Relaxed structures from a DFT study of these cases:
- a 2-atom Re cluster on W(110)
- a single Re adatom on W(110)
- a 3-atom Re cluster on W(110)
- a 4-atom Re cluster on W(110)
- a 5-atom Re cluster on W(110)
- a 6-atom Re cluster on W(110)

They can include metastable forms and reference structures, such as a clean host or a free molecule. Learned potentials proposed many of the starting structures, and made any amorphous part.

A slab (Re5W96), relaxed in RPBE with the first 48 atoms held:
101
Lattice="11.0765 -7.8323 0 7.3843 10.443 0 0 0 25.4863" pbc="T T F"
W 7.384 -5.222 2.023
W 10.153 -5.222 2.023
W 3.692 -2.61 2.023
W 6.462 -2.61 2.023
W 9.231 -2.61 2.023
W 12 -2.61 2.023
W 0 0 2.023
W 2.769 0 2.023
W 5.538 0 2.023
W 8.307 0 2.023
W 11.076 0 2.023
W 13.846 0 2.023
W 1.846 2.61 2.023
W 4.615 2.61 2.023
W 7.384 2.61 2.023
W 10.153 2.61 2.023
W 12.923 2.61 2.023
W 15.692 2.61 2.023
W 3.693 5.222 2.023
W 6.462 5.222 2.023
W 9.231 5.222 2.023
W 12 5.222 2.023
W 5.538 7.832 2.023
W 8.307 7.832 2.023
W 9.231 -6.527 4.284
W 5.538 -3.916 4.284
W 8.307 -3.916 4.284
W 11.076 -3.916 4.284
W 1.846 -1.306 4.284
W 4.615 -1.306 4.284
W 7.384 -1.306 4.284
W 10.153 -1.306 4.284
W 12.923 -1.306 4.284
W 0.923 1.306 4.284
W 3.692 1.306 4.284
W 6.462 1.306 4.284
W 9.231 1.306 4.284
W 12 1.306 4.284
W 14.769 1.306 4.284
W 2.769 3.916 4.284
W 5.538 3.916 4.284
W 8.307 3.916 4.284
W 11.076 3.916 4.284
W 13.846 3.916 4.284
W 4.615 6.527 4.284
W 7.384 6.527 4.284
W 10.153 6.527 4.284
W 6.462 9.138 4.284
W 12.01 -2.598 6.55
W 14.78 -2.585 6.526
W 16.597 -0.015 6.532
W 1.863 2.634 6.522
W 4.639 2.642 6.53
W 7.404 2.619 6.531
W 12.917 2.61 6.547
W 15.692 2.597 6.55
W 6.471 5.223 6.548
W 8.285 7.821 6.54
W 11.055 7.816 6.533
W 7.371 10.421 6.526
W 7.394 -5.225 6.569
W 10.159 -5.224 6.577
W 6.455 -2.615 6.592
W 9.226 -2.611 6.579
W 2.767 -0.003 6.562
W 5.537 0.001 6.575
W 8.295 0 6.574
W 11.065 0.003 6.552
W 13.833 0.009 6.551
W 10.158 2.608 6.55
W 9.236 5.215 6.551
W 12.008 5.217 6.555
W 5.558 -3.931 8.747
W 12.896 -1.292 8.722
W 15.684 -1.287 8.699
W 0.932 1.297 8.749
W 9.223 1.297 8.74
W 11.988 1.304 8.729
W 14.752 1.318 8.72
W 5.562 3.942 8.707
W 8.32 3.894 8.717
W 11.079 3.914 8.73
W 13.852 3.912 8.739
W 7.396 6.522 8.713
W 10.157 6.516 8.712
W 8.33 -3.931 8.835
W 11.083 -3.869 8.826
W 13.866 -3.876 8.769
W 10.126 -1.31 8.753
W 6.451 1.306 8.817
W 3.744 1.388 8.782
W 16.571 3.891 8.826
W 6.446 9.117 8.792
W 9.223 9.086 8.795
W 4.596 -1.337 8.858
W 7.361 -1.329 8.852
Re 5.371 0.022 10.7
Re 2.651 0.239 10.732
Re 10.481 -5.452 10.788
Re 1.903 2.656 10.774
Re 7.42 10.391 10.774

A slab (Re5W96), relaxed in PBEsol with the first 48 atoms held:
101
Lattice="10.9275 -7.7269 0 7.285 10.3025 0 0 0 25.1433" pbc="T T F"
W 7.285 -5.151 1.995
W 10.017 -5.151 1.995
W 3.643 -2.575 1.995
W 6.375 -2.575 1.995
W 9.106 -2.575 1.995
W 11.838 -2.575 1.995
W 0 0 1.995
W 2.732 0 1.995
W 5.464 0 1.995
W 8.195 0 1.995
W 10.927 0 1.995
W 13.659 0 1.995
W 1.821 2.575 1.995
W 4.553 2.575 1.995
W 7.285 2.575 1.995
W 10.017 2.575 1.995
W 12.749 2.575 1.995
W 15.481 2.575 1.995
W 3.643 5.151 1.995
W 6.375 5.151 1.995
W 9.106 5.151 1.995
W 11.838 5.151 1.995
W 5.464 7.727 1.995
W 8.195 7.727 1.995
W 9.106 -6.439 4.227
W 5.464 -3.863 4.227
W 8.195 -3.863 4.227
W 10.927 -3.863 4.227
W 1.821 -1.288 4.227
W 4.553 -1.288 4.227
W 7.285 -1.288 4.227
W 10.017 -1.288 4.227
W 12.749 -1.288 4.227
W 0.911 1.288 4.227
W 3.643 1.288 4.227
W 6.375 1.288 4.227
W 9.106 1.288 4.227
W 11.838 1.288 4.227
W 14.57 1.288 4.227
W 2.732 3.863 4.227
W 5.464 3.863 4.227
W 8.195 3.863 4.227
W 10.927 3.863 4.227
W 13.659 3.863 4.227
W 4.553 6.439 4.227
W 7.285 6.44 4.227
W 10.017 6.44 4.227
W 6.375 9.015 4.227
W 14.581 -2.551 6.438
W 16.375 -0.013 6.444
W 1.837 2.599 6.43
W 4.575 2.605 6.438
W 7.303 2.581 6.443
W 8.177 7.715 6.449
W 10.909 7.711 6.443
W 7.272 10.281 6.433
W 7.293 -5.153 6.478
W 10.021 -5.153 6.484
W 6.369 -2.58 6.499
W 9.101 -2.576 6.487
W 11.845 -2.563 6.458
W 2.73 -0.004 6.469
W 5.464 0.001 6.481
W 8.185 -0.002 6.481
W 10.916 0.002 6.461
W 13.647 0.01 6.46
W 10.021 2.573 6.459
W 12.744 2.576 6.456
W 15.479 2.565 6.458
W 9.112 5.144 6.46
W 11.846 5.147 6.464
W 6.384 5.152 6.457
W 13.682 -3.818 8.643
W 9.991 -1.289 8.638
W 12.723 -1.273 8.607
W 15.472 -1.269 8.586
W 0.921 1.28 8.615
W 9.102 1.281 8.623
W 11.827 1.287 8.612
W 14.552 1.3 8.605
W 8.209 3.843 8.602
W 5.489 3.89 8.594
W 10.928 3.859 8.614
W 13.662 3.858 8.623
W 7.296 6.431 8.599
W 10.019 6.423 8.597
W 12.767 6.422 8.631
W 8.217 -3.878 8.715
W 10.936 -3.812 8.701
W 4.528 -1.321 8.726
W 7.259 -1.308 8.73
W 6.371 1.294 8.692
W 17.283 1.264 8.665
W 3.7 1.373 8.654
W 16.347 3.834 8.701
W 9.093 8.955 8.671
Re 5.29 0.031 10.543
Re 10.345 -5.384 10.632
Re 2.605 0.235 10.582
Re 1.882 2.621 10.619
Re 7.327 10.245 10.621

A slab (Re5W96), relaxed in RPBE with the first 48 atoms held:
101
Lattice="11.0765 -7.8323 0 7.3843 10.443 0 0 0 25.4863" pbc="T T F"
W 7.384 -5.222 2.023
W 10.153 -5.222 2.023
W 3.692 -2.61 2.023
W 6.462 -2.61 2.023
W 9.231 -2.61 2.023
W 12 -2.61 2.023
W 0 0 2.023
W 2.769 0 2.023
W 5.538 0 2.023
W 8.307 0 2.023
W 11.076 0 2.023
W 13.846 0 2.023
W 1.846 2.61 2.023
W 4.615 2.61 2.023
W 7.384 2.61 2.023
W 10.153 2.61 2.023
W 12.923 2.61 2.023
W 15.692 2.61 2.023
W 3.693 5.222 2.023
W 6.462 5.222 2.023
W 9.231 5.222 2.023
W 12 5.222 2.023
W 5.538 7.832 2.023
W 8.307 7.832 2.023
W 9.231 -6.527 4.284
W 5.538 -3.916 4.284
W 8.307 -3.916 4.284
W 11.076 -3.916 4.284
W 1.846 -1.306 4.284
W 4.615 -1.306 4.284
W 7.384 -1.306 4.284
W 10.153 -1.306 4.284
W 12.923 -1.306 4.284
W 0.923 1.306 4.284
W 3.692 1.306 4.284
W 6.462 1.306 4.284
W 9.231 1.306 4.284
W 12 1.306 4.284
W 14.769 1.306 4.284
W 2.769 3.916 4.284
W 5.538 3.916 4.284
W 8.307 3.916 4.284
W 11.076 3.916 4.284
W 13.846 3.916 4.284
W 4.615 6.527 4.284
W 7.384 6.527 4.284
W 10.153 6.527 4.284
W 6.462 9.138 4.284
W 9.243 -2.592 6.525
W 12.013 -2.6 6.537
W 8.313 0.016 6.537
W 11.087 0.015 6.528
W 13.858 -0.009 6.548
W 7.378 2.616 6.548
W 10.141 2.619 6.548
W 12.912 2.596 6.528
W 15.686 2.595 6.537
W 3.7 5.217 6.548
W 6.461 5.222 6.545
W 9.223 5.226 6.548
W 11.986 5.211 6.537
W 14.755 5.203 6.525
W 5.545 7.827 6.548
W 11.073 -7.826 6.567
W 10.14 -5.212 6.579
W 12.916 -5.22 6.567
W 3.699 -2.612 6.567
W 6.474 -2.62 6.58
W 2.769 0 6.578
W 5.541 -0.006 6.567
W 4.611 2.604 6.554
W 8.312 7.839 6.554
W 1.859 -1.287 8.741
W 12.95 -1.315 8.723
W 10.201 -1.238 8.726
W 3.679 1.287 8.741
W 6.448 1.316 8.744
W 9.212 1.328 8.723
W 11.999 1.305 8.699
W 14.787 1.283 8.723
W 13.798 3.849 8.726
W 2.783 3.907 8.744
W 5.534 3.911 8.726
W 8.293 3.926 8.734
W 11.049 3.926 8.723
W 4.63 6.517 8.734
W 7.388 6.532 8.726
W 10.139 6.536 8.744
W 6.475 9.127 8.744
W 11.949 -6.491 8.83
W 8.307 -3.916 8.813
W 11.15 -3.859 8.805
W 4.666 -1.341 8.83
W 7.414 -1.217 8.805
W 16.585 3.828 8.805
W 12.849 6.47 8.805
Re 9.803 -4.973 10.816
Re 6.812 -2.858 10.816
Re 9.321 -2.483 10.79
Re 14.678 5.094 10.79
Re 8.308 -3.916 12.557

A slab (Re5W96), relaxed in PBEsol with the first 48 atoms held:
101
Lattice="10.9275 -7.7269 0 7.285 10.3025 0 0 0 25.1433" pbc="T T F"
W 7.285 -5.151 1.995
W 10.017 -5.151 1.995
W 3.643 -2.575 1.995
W 6.375 -2.575 1.995
W 9.106 -2.575 1.995
W 11.838 -2.575 1.995
W 0 0 1.995
W 2.732 0 1.995
W 5.464 0 1.995
W 8.195 0 1.995
W 10.927 0 1.995
W 13.659 0 1.995
W 1.821 2.575 1.995
W 4.553 2.575 1.995
W 7.285 2.575 1.995
W 10.017 2.575 1.995
W 12.749 2.575 1.995
W 15.481 2.575 1.995
W 3.643 5.151 1.995
W 6.375 5.151 1.995
W 9.106 5.151 1.995
W 11.838 5.151 1.995
W 5.464 7.727 1.995
W 8.195 7.727 1.995
W 9.106 -6.439 4.227
W 5.464 -3.863 4.227
W 8.195 -3.863 4.227
W 10.927 -3.863 4.227
W 1.821 -1.288 4.227
W 4.553 -1.288 4.227
W 7.285 -1.288 4.227
W 10.017 -1.288 4.227
W 12.749 -1.288 4.227
W 0.911 1.288 4.227
W 3.643 1.288 4.227
W 6.375 1.288 4.227
W 9.106 1.288 4.227
W 11.838 1.288 4.227
W 14.57 1.288 4.227
W 2.732 3.863 4.227
W 5.464 3.863 4.227
W 8.195 3.863 4.227
W 10.927 3.863 4.227
W 13.659 3.863 4.227
W 4.553 6.439 4.227
W 7.285 6.44 4.227
W 10.017 6.44 4.227
W 6.375 9.015 4.227
W 9.119 -2.557 6.434
W 11.852 -2.567 6.445
W 8.199 0.016 6.445
W 10.937 0.014 6.44
W 12.739 2.562 6.44
W 15.477 2.56 6.445
W 11.824 5.143 6.445
W 14.557 5.133 6.433
W 10.926 -7.722 6.476
W 12.743 -5.151 6.476
W 10.005 -5.143 6.488
W 3.648 -2.575 6.476
W 6.386 -2.584 6.488
W 2.732 0 6.486
W 5.465 -0.005 6.476
W 13.671 -0.008 6.457
W 4.549 2.57 6.462
W 7.278 2.581 6.457
W 10.005 2.584 6.457
W 3.65 5.146 6.457
W 6.374 5.151 6.453
W 9.099 5.156 6.457
W 5.471 7.722 6.457
W 8.2 7.733 6.462
W 1.835 -1.269 8.624
W 12.778 -1.298 8.608
W 10.067 -1.217 8.606
W 3.629 1.269 8.624
W 6.36 1.301 8.627
W 9.087 1.312 8.608
W 11.838 1.288 8.587
W 14.589 1.264 8.608
W 13.609 3.792 8.606
W 2.749 3.855 8.627
W 5.46 3.858 8.608
W 8.181 3.873 8.616
W 10.898 3.873 8.608
W 4.567 6.429 8.617
W 7.289 6.445 8.608
W 10 6.448 8.627
W 6.388 9.002 8.627
W 11.788 -6.404 8.712
W 8.196 -3.863 8.684
W 11.005 -3.804 8.68
W 4.603 -1.323 8.712
W 7.316 -1.195 8.68
W 16.36 3.771 8.68
W 12.672 6.379 8.68
Re 9.199 -2.444 10.636
Re 14.477 5.02 10.636
Re 9.675 -4.909 10.655
Re 6.716 -2.817 10.655
Re 8.196 -3.863 12.373

A slab (Re6W96), relaxed in r2SCAN+rVV10 with the first 48 atoms held:
102
Lattice="10.9521 -7.7443 0 7.3014 10.3257 0 0 0 25.2" pbc="T T F"
W 7.301 -5.163 2
W 10.039 -5.163 2
W 3.651 -2.581 2
W 6.389 -2.581 2
W 9.127 -2.581 2
W 11.865 -2.581 2
W 0 0 2
W 2.738 0 2
W 5.476 0 2
W 8.214 0 2
W 10.952 0 2
W 13.69 0 2
W 1.825 2.581 2
W 4.563 2.581 2
W 7.301 2.581 2
W 10.039 2.581 2
W 12.778 2.581 2
W 15.516 2.581 2
W 3.651 5.163 2
W 6.389 5.163 2
W 9.127 5.163 2
W 11.865 5.163 2
W 5.476 7.744 2
W 8.214 7.744 2
W 9.127 -6.454 4.236
W 5.476 -3.872 4.236
W 8.214 -3.872 4.236
W 10.952 -3.872 4.236
W 1.825 -1.291 4.236
W 4.563 -1.291 4.236
W 7.301 -1.291 4.236
W 10.039 -1.291 4.236
W 12.778 -1.291 4.236
W 0.913 1.291 4.236
W 3.651 1.291 4.236
W 6.389 1.291 4.236
W 9.127 1.291 4.236
W 11.865 1.291 4.236
W 14.603 1.291 4.236
W 2.738 3.872 4.236
W 5.476 3.872 4.236
W 8.214 3.872 4.236
W 10.952 3.872 4.236
W 13.69 3.872 4.236
W 4.563 6.454 4.236
W 7.301 6.454 4.236
W 10.039 6.454 4.236
W 6.389 9.035 4.236
W 10.95 -7.741 6.477
W 7.31 -5.17 6.479
W 10.041 -5.166 6.477
W 12.771 -5.159 6.48
W 3.654 -2.562 6.466
W 6.385 -2.601 6.466
W 9.118 -2.595 6.479
W 11.865 -2.576 6.492
W 2.73 0.007 6.479
W 5.468 -0.028 6.47
W 8.199 -0.025 6.455
W 10.951 -0.001 6.495
W 13.688 0.003 6.509
W 4.556 2.565 6.474
W 7.285 2.558 6.452
W 10.056 2.606 6.452
W 12.785 2.598 6.474
W 15.522 2.578 6.48
W 3.653 5.161 6.509
W 6.389 5.163 6.495
W 9.142 5.187 6.455
W 11.873 5.191 6.47
W 5.475 7.739 6.492
W 8.223 7.757 6.479
W 9.133 -6.46 8.643
W 11.859 -6.448 8.643
W 5.495 -3.867 8.613
W 8.241 -3.883 8.639
W 10.965 -3.864 8.644
W 4.545 -1.296 8.613
W 3.636 1.308 8.634
W 9.105 1.271 8.63
W 17.329 1.284 8.644
W 8.235 3.891 8.63
W 13.705 3.855 8.634
W 9.101 9.047 8.639
W 13.695 -3.857 8.658
W 7.3 -1.322 8.704
W 10.056 -1.332 8.732
W 12.777 -1.285 8.737
W 6.335 1.245 8.699
W 11.866 1.317 8.746
W 14.599 1.275 8.658
W 5.473 3.847 8.745
W 11.006 3.917 8.699
W 4.566 6.447 8.737
W 7.286 6.496 8.731
W 10.041 6.485 8.703
Re 8.254 0.089 10.638
Re 9.101 5.074 10.637
Re 10.782 0.142 10.669
Re 7.426 2.495 10.672
Re 9.897 2.664 10.669
Re 6.572 5.014 10.668

A slab (Re6W96), relaxed in r2SCAN+rVV10 with the first 48 atoms held:
102
Lattice="10.9521 -7.7443 0 7.3014 10.3257 0 0 0 25.2" pbc="T T F"
W 7.301 -5.163 2
W 10.039 -5.163 2
W 3.651 -2.581 2
W 6.389 -2.581 2
W 9.127 -2.581 2
W 11.865 -2.581 2
W 0 0 2
W 2.738 0 2
W 5.476 0 2
W 8.214 0 2
W 10.952 0 2
W 13.69 0 2
W 1.825 2.581 2
W 4.563 2.581 2
W 7.301 2.581 2
W 10.039 2.581 2
W 12.778 2.581 2
W 15.516 2.581 2
W 3.651 5.163 2
W 6.389 5.163 2
W 9.127 5.163 2
W 11.865 5.163 2
W 5.476 7.744 2
W 8.214 7.744 2
W 9.127 -6.454 4.236
W 5.476 -3.872 4.236
W 8.214 -3.872 4.236
W 10.952 -3.872 4.236
W 1.825 -1.291 4.236
W 4.563 -1.291 4.236
W 7.301 -1.291 4.236
W 10.039 -1.291 4.236
W 12.778 -1.291 4.236
W 0.913 1.291 4.236
W 3.651 1.291 4.236
W 6.389 1.291 4.236
W 9.127 1.291 4.236
W 11.865 1.291 4.236
W 14.603 1.291 4.236
W 2.738 3.872 4.236
W 5.476 3.872 4.236
W 8.214 3.872 4.236
W 10.952 3.872 4.236
W 13.69 3.872 4.236
W 4.563 6.454 4.236
W 7.301 6.454 4.236
W 10.039 6.454 4.236
W 6.389 9.035 4.236
W 13.673 -0.018 6.44
W 7.303 -5.155 6.471
W 10.045 -5.148 6.459
W 3.659 -2.588 6.483
W 6.388 -2.576 6.475
W 9.112 -2.57 6.479
W 11.845 -2.595 6.452
W 0.011 0.015 6.462
W 2.748 -0.004 6.479
W 5.481 -0.003 6.476
W 8.208 0.012 6.481
W 10.937 -0.004 6.472
W 16.428 0.005 6.497
W 1.828 2.571 6.473
W 4.564 2.56 6.461
W 7.298 2.593 6.497
W 10.042 2.59 6.506
W 12.789 2.573 6.509
W 15.53 2.596 6.455
W 3.637 5.129 6.452
W 6.39 5.163 6.495
W 9.129 5.172 6.515
W 11.87 5.153 6.496
W 8.225 7.764 6.462
W 9.178 -6.38 8.633
W 10.936 -3.866 8.608
W 8.19 -3.844 8.638
W 12.716 -1.364 8.618
W 1.843 -1.291 8.619
W 4.572 -1.296 8.634
W 7.298 -1.275 8.645
W 10.014 -1.265 8.644
W 0.934 1.282 8.635
W 3.677 1.29 8.63
W 6.399 1.307 8.647
W 2.721 3.832 8.624
W 15.433 -1.396 8.662
W 11.81 1.246 8.733
W 9.118 1.331 8.663
W 14.614 1.253 8.697
W 11.007 3.841 8.745
W 5.467 3.881 8.721
W 8.227 3.91 8.749
W 13.733 3.93 8.731
W 10.058 6.435 8.657
W 12.777 6.451 8.651
W 6.452 9.081 8.709
W 7.306 6.491 8.758
Re 15.686 2.591 10.62
Re 6.301 5.324 10.598
Re 13.602 -0.166 10.665
Re 16.153 -0.042 10.698
Re 13.192 2.274 10.73
Re 14.785 1.153 12.386

A slab (Re6W96), relaxed in RPBE with the first 48 atoms held:
102
Lattice="11.0765 -7.8323 0 7.3843 10.443 0 0 0 25.4863" pbc="T T F"
W 7.384 -5.222 2.023
W 10.153 -5.222 2.023
W 3.692 -2.61 2.023
W 6.462 -2.61 2.023
W 9.231 -2.61 2.023
W 12 -2.61 2.023
W 0 0 2.023
W 2.769 0 2.023
W 5.538 0 2.023
W 8.307 0 2.023
W 11.076 0 2.023
W 13.846 0 2.023
W 1.846 2.61 2.023
W 4.615 2.61 2.023
W 7.384 2.61 2.023
W 10.153 2.61 2.023
W 12.923 2.61 2.023
W 15.692 2.61 2.023
W 3.693 5.222 2.023
W 6.462 5.222 2.023
W 9.231 5.222 2.023
W 12 5.222 2.023
W 5.538 7.832 2.023
W 8.307 7.832 2.023
W 9.231 -6.527 4.284
W 5.538 -3.916 4.284
W 8.307 -3.916 4.284
W 11.076 -3.916 4.284
W 1.846 -1.306 4.284
W 4.615 -1.306 4.284
W 7.384 -1.306 4.284
W 10.153 -1.306 4.284
W 12.923 -1.306 4.284
W 0.923 1.306 4.284
W 3.692 1.306 4.284
W 6.462 1.306 4.284
W 9.231 1.306 4.284
W 12 1.306 4.284
W 14.769 1.306 4.284
W 2.769 3.916 4.284
W 5.538 3.916 4.284
W 8.307 3.916 4.284
W 11.076 3.916 4.284
W 13.846 3.916 4.284
W 4.615 6.527 4.284
W 7.384 6.527 4.284
W 10.153 6.527 4.284
W 6.462 9.138 4.284
W 11.074 -7.829 6.549
W 10.156 -5.225 6.549
W 3.696 -2.59 6.536
W 6.457 -2.632 6.536
W 9.22 -2.623 6.55
W 5.53 -0.031 6.541
W 8.29 -0.027 6.528
W 4.61 2.592 6.546
W 7.367 2.584 6.526
W 10.171 2.639 6.526
W 12.928 2.63 6.546
W 9.248 5.248 6.529
W 12.008 5.252 6.542
W 8.318 7.845 6.55
W 7.393 -5.229 6.551
W 12.916 -5.217 6.553
W 11.999 -2.604 6.566
W 2.76 0.007 6.551
W 11.074 0.001 6.574
W 13.843 0.003 6.584
W 15.699 2.606 6.553
W 3.695 5.219 6.584
W 6.464 5.22 6.574
W 5.539 7.826 6.566
W 9.238 -6.531 8.733
W 11.993 -6.522 8.733
W 5.558 -3.91 8.701
W 8.332 -3.928 8.727
W 11.086 -3.91 8.734
W 13.848 -3.903 8.748
W 4.596 -1.312 8.701
W 3.676 1.321 8.723
W 9.208 1.283 8.73
W 14.767 1.292 8.748
W 17.528 1.3 8.735
W 8.33 3.937 8.733
W 13.861 3.901 8.723
W 9.206 9.15 8.727
W 10.17 -1.351 8.83
W 7.382 -1.336 8.802
W 12.924 -1.301 8.828
W 6.402 1.259 8.796
W 12.004 1.331 8.844
W 5.533 3.891 8.844
W 11.136 3.962 8.796
W 4.615 6.522 8.829
W 7.37 6.574 8.83
W 10.156 6.558 8.801
Re 8.335 0.092 10.762
Re 10.889 0.147 10.787
Re 7.512 2.516 10.791
Re 10.011 2.704 10.788
Re 6.657 5.07 10.787
Re 9.212 5.132 10.764

A slab (Re6W96), relaxed in PBEsol with the first 48 atoms held:
102
Lattice="10.9275 -7.7269 0 7.285 10.3025 0 0 0 25.1433" pbc="T T F"
W 7.285 -5.151 1.995
W 10.017 -5.151 1.995
W 3.643 -2.575 1.995
W 6.375 -2.575 1.995
W 9.106 -2.575 1.995
W 11.838 -2.575 1.995
W 0 0 1.995
W 2.732 0 1.995
W 5.464 0 1.995
W 8.195 0 1.995
W 10.927 0 1.995
W 13.659 0 1.995
W 1.821 2.575 1.995
W 4.553 2.575 1.995
W 7.285 2.575 1.995
W 10.017 2.575 1.995
W 12.749 2.575 1.995
W 15.481 2.575 1.995
W 3.643 5.151 1.995
W 6.375 5.151 1.995
W 9.106 5.151 1.995
W 11.838 5.151 1.995
W 5.464 7.727 1.995
W 8.195 7.727 1.995
W 9.106 -6.439 4.227
W 5.464 -3.863 4.227
W 8.195 -3.863 4.227
W 10.927 -3.863 4.227
W 1.821 -1.288 4.227
W 4.553 -1.288 4.227
W 7.285 -1.288 4.227
W 10.017 -1.288 4.227
W 12.749 -1.288 4.227
W 0.911 1.288 4.227
W 3.643 1.288 4.227
W 6.375 1.288 4.227
W 9.106 1.288 4.227
W 11.838 1.288 4.227
W 14.57 1.288 4.227
W 2.732 3.863 4.227
W 5.464 3.863 4.227
W 8.195 3.863 4.227
W 10.927 3.863 4.227
W 13.659 3.863 4.227
W 4.553 6.439 4.227
W 7.285 6.44 4.227
W 10.017 6.44 4.227
W 6.375 9.015 4.227
W 3.646 -2.556 6.449
W 6.371 -2.595 6.448
W 8.178 -0.026 6.436
W 7.268 2.55 6.435
W 10.034 2.602 6.435
W 9.123 5.177 6.436
W 10.925 -7.724 6.458
W 7.294 -5.158 6.461
W 10.02 -5.153 6.458
W 12.743 -5.146 6.462
W 9.098 -2.586 6.459
W 11.839 -2.569 6.474
W 2.723 0.007 6.461
W 5.455 -0.028 6.452
W 10.926 0.001 6.481
W 13.658 0.002 6.492
W 4.548 2.56 6.457
W 12.755 2.591 6.457
W 15.487 2.571 6.462
W 3.644 5.15 6.492
W 6.375 5.15 6.482
W 11.847 5.179 6.452
W 5.463 7.721 6.475
W 8.203 7.737 6.46
W 9.114 -6.442 8.615
W 11.83 -6.436 8.615
W 5.484 -3.858 8.589
W 8.22 -3.876 8.612
W 10.937 -3.86 8.618
W 13.659 -3.851 8.633
W 4.533 -1.293 8.589
W 3.623 1.302 8.609
W 9.085 1.266 8.602
W 14.57 1.276 8.633
W 17.293 1.286 8.619
W 13.679 3.85 8.609
W 8.217 3.884 8.605
W 9.082 9.028 8.612
W 7.28 -1.322 8.677
W 10.028 -1.337 8.703
W 12.747 -1.281 8.709
W 6.313 1.238 8.673
W 11.849 1.319 8.716
W 5.452 3.834 8.716
W 10.989 3.913 8.673
W 4.556 6.432 8.709
W 7.276 6.489 8.704
W 10.022 6.473 8.676
Re 8.217 0.089 10.612
Re 10.735 0.151 10.63
Re 7.408 2.484 10.642
Re 9.879 2.665 10.639
Re 6.575 4.996 10.63
Re 9.094 5.065 10.613

A slab (Re6W96), relaxed in RPBE with the first 48 atoms held:
102
Lattice="11.0765 -7.8323 0 7.3843 10.443 0 0 0 25.4863" pbc="T T F"
W 7.384 -5.222 2.023
W 10.153 -5.222 2.023
W 3.692 -2.61 2.023
W 6.462 -2.61 2.023
W 9.231 -2.61 2.023
W 12 -2.61 2.023
W 0 0 2.023
W 2.769 0 2.023
W 5.538 0 2.023
W 8.307 0 2.023
W 11.076 0 2.023
W 13.846 0 2.023
W 1.846 2.61 2.023
W 4.615 2.61 2.023
W 7.384 2.61 2.023
W 10.153 2.61 2.023
W 12.923 2.61 2.023
W 15.692 2.61 2.023
W 3.693 5.222 2.023
W 6.462 5.222 2.023
W 9.231 5.222 2.023
W 12 5.222 2.023
W 5.538 7.832 2.023
W 8.307 7.832 2.023
W 9.231 -6.527 4.284
W 5.538 -3.916 4.284
W 8.307 -3.916 4.284
W 11.076 -3.916 4.284
W 1.846 -1.306 4.284
W 4.615 -1.306 4.284
W 7.384 -1.306 4.284
W 10.153 -1.306 4.284
W 12.923 -1.306 4.284
W 0.923 1.306 4.284
W 3.692 1.306 4.284
W 6.462 1.306 4.284
W 9.231 1.306 4.284
W 12 1.306 4.284
W 14.769 1.306 4.284
W 2.769 3.916 4.284
W 5.538 3.916 4.284
W 8.307 3.916 4.284
W 11.076 3.916 4.284
W 13.846 3.916 4.284
W 4.615 6.527 4.284
W 7.384 6.527 4.284
W 10.153 6.527 4.284
W 6.462 9.138 4.284
W 7.388 -5.214 6.541
W 10.159 -5.206 6.53
W 6.46 -2.607 6.547
W 11.979 -2.625 6.523
W 0.011 0.016 6.534
W 5.543 -0.003 6.548
W 11.062 -0.005 6.544
W 13.828 -0.02 6.515
W 1.849 2.6 6.544
W 4.617 2.589 6.532
W 15.708 2.626 6.529
W 3.678 5.187 6.524
W 8.316 7.854 6.534
W 9.216 -2.598 6.55
W 2.779 -0.004 6.551
W 8.302 0.013 6.553
W 16.613 0.006 6.576
W 7.381 2.624 6.572
W 10.158 2.619 6.58
W 12.936 2.599 6.587
W 6.46 5.223 6.573
W 9.232 5.232 6.59
W 12.007 5.21 6.571
W 11.084 7.824 6.555
W 9.283 -6.452 8.731
W 5.542 -3.916 8.741
W 8.286 -3.887 8.727
W 11.06 -3.91 8.697
W 12.858 -1.379 8.717
W 1.864 -1.304 8.709
W 4.624 -1.311 8.725
W 7.38 -1.29 8.734
W 10.125 -1.282 8.733
W 0.944 1.298 8.723
W 3.719 1.304 8.72
W 6.469 1.32 8.739
W 2.752 3.872 8.71
W 10.174 6.51 8.746
W 15.6 -1.418 8.764
W 9.219 1.342 8.752
W 11.939 1.258 8.83
W 14.78 1.27 8.803
W 5.533 3.925 8.821
W 11.134 3.884 8.839
W 8.326 3.95 8.835
W 13.891 3.98 8.826
W 6.528 9.188 8.809
W 7.388 6.567 8.86
Re 15.869 2.624 10.747
Re 6.366 5.395 10.719
Re 13.757 -0.164 10.789
Re 16.33 -0.037 10.821
Re 13.346 2.304 10.845
Re 14.946 1.174 12.531
